Relaxed structures: P-3m1 SiTe2(0001) on P-4m2 AlGaAs2(112) [zincblende (110)]

11 cells of SiTe2(0001) on 3 of AlGaAs2(112), with [14-50] along [20-1]; the film is strained by +3.0% and −3.5% in the plane and +0.8% along its normal. The learned potential PET-MAD placed the film on the substrate, for up to three pairs of terminations. DFT then relaxed up to 6 Å on each side of the interface, with the rest of the substrate held and the rest of the film rigid, and the same atoms of each slab alone.

The interface (33 Al, 66 As, 33 Ga, 22 Si and 44 Te atoms), relaxed in r2SCAN+rVV10:
198
Lattice="5.6511 8.0066 0 -11.3021 8.0066 0 0 0 46.08" pbc="T T F"
As -1.607 1.961 6.618
As -7.23 5.956 6.627
As -1.579 5.956 6.627
As 4.072 5.956 6.627
As -7.258 9.968 6.618
As -1.607 9.968 6.618
Ga -0.419 3.949 7.303
Al -6.07 7.971 7.292
Al -0.419 7.971 7.292
Al 5.232 7.971 7.292
Ga -6.07 11.956 7.303
Ga -0.419 11.956 7.303
Al -2.811 5.964 8.751
Al 2.84 5.964 8.751
Ga -8.463 9.955 8.776
Ga -2.812 9.955 8.776
Ga 2.84 9.955 8.776
Al -2.811 13.971 8.751
As -4.227 3.96 8.876
As 1.424 3.96 8.876
As -9.885 7.957 8.862
As -4.234 7.957 8.862
As 1.417 7.957 8.862
As -4.227 11.967 8.876
As -1.431 1.963 10.844
As -7.097 5.951 10.825
As -1.446 5.951 10.825
As -7.082 9.97 10.844
As -1.431 9.97 10.844
As -7.097 13.958 10.825
Al -0.01 3.962 10.872
Ga -5.672 7.954 10.87
Ga -0.021 7.954 10.87
Al -5.661 11.969 10.872
Al -0.01 11.969 10.872
Ga -5.672 15.961 10.87
As -4.238 3.95 12.85
As 1.413 3.95 12.85
Ga -2.826 5.953 12.852
Ga 2.825 5.953 12.852
As -9.889 7.957 12.855
As -4.238 7.957 12.855
As 1.413 7.957 12.855
Al -8.477 9.957 12.852
Al -2.826 9.957 12.852
Al 2.826 9.957 12.852
As -4.238 11.956 12.85
Ga -2.825 13.96 12.852
As -1.413 1.955 14.852
Ga 0 3.959 14.854
As -7.064 5.963 14.856
As -1.413 5.963 14.856
Al -5.651 7.962 14.854
Al 0 7.962 14.854
As -7.064 9.962 14.852
As -1.413 9.962 14.852
Ga -5.651 11.966 14.854
Ga 0 11.966 14.854
As -7.064 13.969 14.856
Al -5.651 15.969 14.854
As -4.238 3.969 16.858
As 1.413 3.969 16.858
Al -2.826 5.968 16.856
Al 2.826 5.968 16.856
As -9.889 7.968 16.854
As -4.238 7.968 16.854
As 1.413 7.968 16.854
Ga -8.477 9.971 16.856
Ga -2.825 9.971 16.856
Ga 2.826 9.971 16.856
As -4.238 11.975 16.858
Al -2.825 13.975 16.856
As -1.413 1.974 18.859
Al 0 3.974 18.857
As -7.064 5.973 18.855
As -1.413 5.973 18.855
Ga -5.651 7.977 18.857
Ga 0 7.977 18.857
As -7.064 9.981 18.859
As -1.413 9.981 18.859
Al -5.651 11.98 18.857
Al 0 11.98 18.857
As -7.064 13.98 18.855
Ga -5.651 15.984 18.857
As -4.238 3.979 20.857
As 1.413 3.979 20.857
Ga -2.826 5.983 20.859
Ga 2.825 5.983 20.859
As -9.889 7.987 20.861
As -4.238 7.987 20.861
As 1.413 7.987 20.861
Al -8.477 9.986 20.859
Al -2.825 9.986 20.859
Al 2.826 9.986 20.859
As -4.238 11.986 20.857
Ga -2.826 13.989 20.859
As -7.062 5.965 22.822
Al 5.633 7.995 22.842
As -1.383 9.941 22.809
Ga -5.676 11.979 22.839
As -1.41 1.993 22.851
Ga 0.017 3.988 22.895
As -1.423 5.97 22.861
Al 0.029 7.942 22.861
Al -5.67 7.967 22.86
As -7.079 9.981 22.868
Ga 0.003 11.964 22.871
As -7.078 13.985 22.914
As -9.827 7.989 24.799
Ga -2.807 9.904 24.785
As -4.194 11.928 24.768
Al -2.804 13.936 24.814
Ga -2.783 2.037 24.88
As -4.271 3.97 24.914
Al -2.837 5.959 24.868
As -4.28 7.935 24.864
As 1.496 7.985 24.862
Ga -8.489 10.026 24.88
As 1.372 3.979 25.006
Al 2.815 5.933 24.951
Ga -0.372 7.962 26.379
Ga -0.207 0.189 26.494
Al -0.369 11.897 26.642
Ga -5.79 7.738 26.812
As -6.924 9.94 26.802
Al -0.235 4.067 26.9
As -7.326 5.883 26.915
As -1.663 9.895 26.894
Al -5.401 11.886 26.864
As -6.783 13.946 26.854
As -1.623 2.037 27.025
As -1.635 6.026 26.955
Te -8.159 10.211 29.087
Te -4.343 11.049 29.136
Te 4.143 6.04 29.481
Te -9.249 6.689 29.506
Te -5.296 7.23 29.461
Te 0.617 4.9 29.566
Te 1.617 8.71 29.684
Te -0.718 11.616 29.668
Te -2.998 4.258 29.782
Te -1.865 7.969 29.753
Te -0.261 1.405 29.858
Si -6.429 11.667 30.678
Si -7.444 8.008 30.901
Si -2.875 12.542 30.998
Si -1.425 5.779 31.273
Si 2.129 6.63 31.312
Si -2.43 2.13 31.384
Si -3.814 8.56 31.358
Si -0.346 9.378 31.372
Si -5.328 15.398 31.439
Si 1.036 2.957 31.52
Si -4.928 4.877 31.475
Te -5.968 9.613 32.398
Te 2.924 4.36 32.604
Te -4.973 13.03 32.558
Te -7.052 5.983 32.663
Te -2.445 10.349 32.751
Te -3.423 6.549 32.948
Te 0.135 7.17 32.908
Te 3.773 7.936 32.919
Te -9.366 8.819 32.878
Te -0.917 3.653 32.999
Te 1.187 10.824 33.023
Te -0.236 1.551 36.34
Te -2.805 4.463 36.34
Te 0.792 5.191 36.34
Te -8.969 6.646 36.34
Te -5.373 7.374 36.34
Te -1.777 8.102 36.34
Te 1.819 8.83 36.34
Te -7.942 10.286 36.34
Te -4.346 11.014 36.34
Te -0.75 11.741 36.34
Te -6.914 13.925 36.34
Si -2.27 2.297 37.972
Si 1.326 3.025 37.972
Si -4.839 5.208 37.972
Si -1.243 5.936 37.972
Si 2.353 6.664 37.972
Si -7.408 8.12 37.972
Si -3.812 8.848 37.972
Si -0.215 9.575 37.972
Si -6.38 11.759 37.972
Si -2.784 12.487 37.972
Si -5.353 15.399 37.972
Te -0.72 3.776 39.591
Te 2.876 4.504 39.591
Te -6.885 5.96 39.591
Te -3.288 6.688 39.591
Te 0.308 7.416 39.591
Te 3.904 8.144 39.591
Te -9.453 8.871 39.591
Te -5.857 9.599 39.591
Te -2.261 10.327 39.591
Te 1.335 11.055 39.591
Te -4.83 13.239 39.591

The strained slab of P-3m1 SiTe2(0001) alone (22 Si and 44 Te atoms), relaxed in r2SCAN+rVV10:
66
Lattice="5.6511 8.0066 0 -11.3021 8.0066 0 0 0 23.04" pbc="T T F"
Te -0.38 1.391 6.507
Te -2.948 4.303 6.507
Te 0.648 5.03 6.507
Te -9.113 6.487 6.507
Te -5.517 7.214 6.507
Te -1.921 7.942 6.507
Te 1.675 8.67 6.507
Te -8.086 10.126 6.507
Te -4.49 10.854 6.507
Te -0.894 11.581 6.507
Te -7.058 13.765 6.507
Si -2.412 2.156 8.111
Si 1.185 2.884 8.111
Si -4.98 5.068 8.111
Si -1.384 5.795 8.111
Si 2.212 6.523 8.111
Si -7.549 7.979 8.111
Si -3.953 8.707 8.111
Si -0.357 9.435 8.111
Si -6.521 11.618 8.111
Si -2.926 12.346 8.111
Si -5.494 15.258 8.111
Te -0.845 3.648 9.719
Te 2.751 4.376 9.72
Te -7.01 5.832 9.719
Te -3.413 6.559 9.72
Te 0.183 7.287 9.72
Te 3.779 8.015 9.72
Te -9.578 8.743 9.72
Te -5.982 9.471 9.72
Te -2.386 10.199 9.719
Te 1.21 10.927 9.72
Te -4.955 13.11 9.72
Te -0.317 1.478 13.183
Te -2.886 4.39 13.183
Te 0.71 5.117 13.183
Te -9.051 6.573 13.183
Te -5.455 7.301 13.183
Te -1.859 8.029 13.183
Te 1.737 8.757 13.183
Te -8.024 10.213 13.183
Te -4.427 10.94 13.183
Te -0.831 11.668 13.183
Te -6.996 13.852 13.183
Si -2.352 2.224 14.816
Si 1.244 2.951 14.816
Si -4.921 5.135 14.816
Si -1.325 5.863 14.816
Si 2.272 6.591 14.816
Si -7.489 8.047 14.816
Si -3.893 8.774 14.816
Si -0.297 9.502 14.816
Si -6.462 11.686 14.816
Si -2.866 12.414 14.816
Si -5.435 15.325 14.816
Te -0.801 3.703 16.435
Te 2.795 4.431 16.435
Te -6.966 5.887 16.435
Te -3.37 6.615 16.435
Te 0.226 7.342 16.435
Te 3.822 8.07 16.435
Te -9.535 8.798 16.435
Te -5.939 9.526 16.435
Te -2.343 10.254 16.435
Te 1.253 10.982 16.435
Te -4.911 13.165 16.435
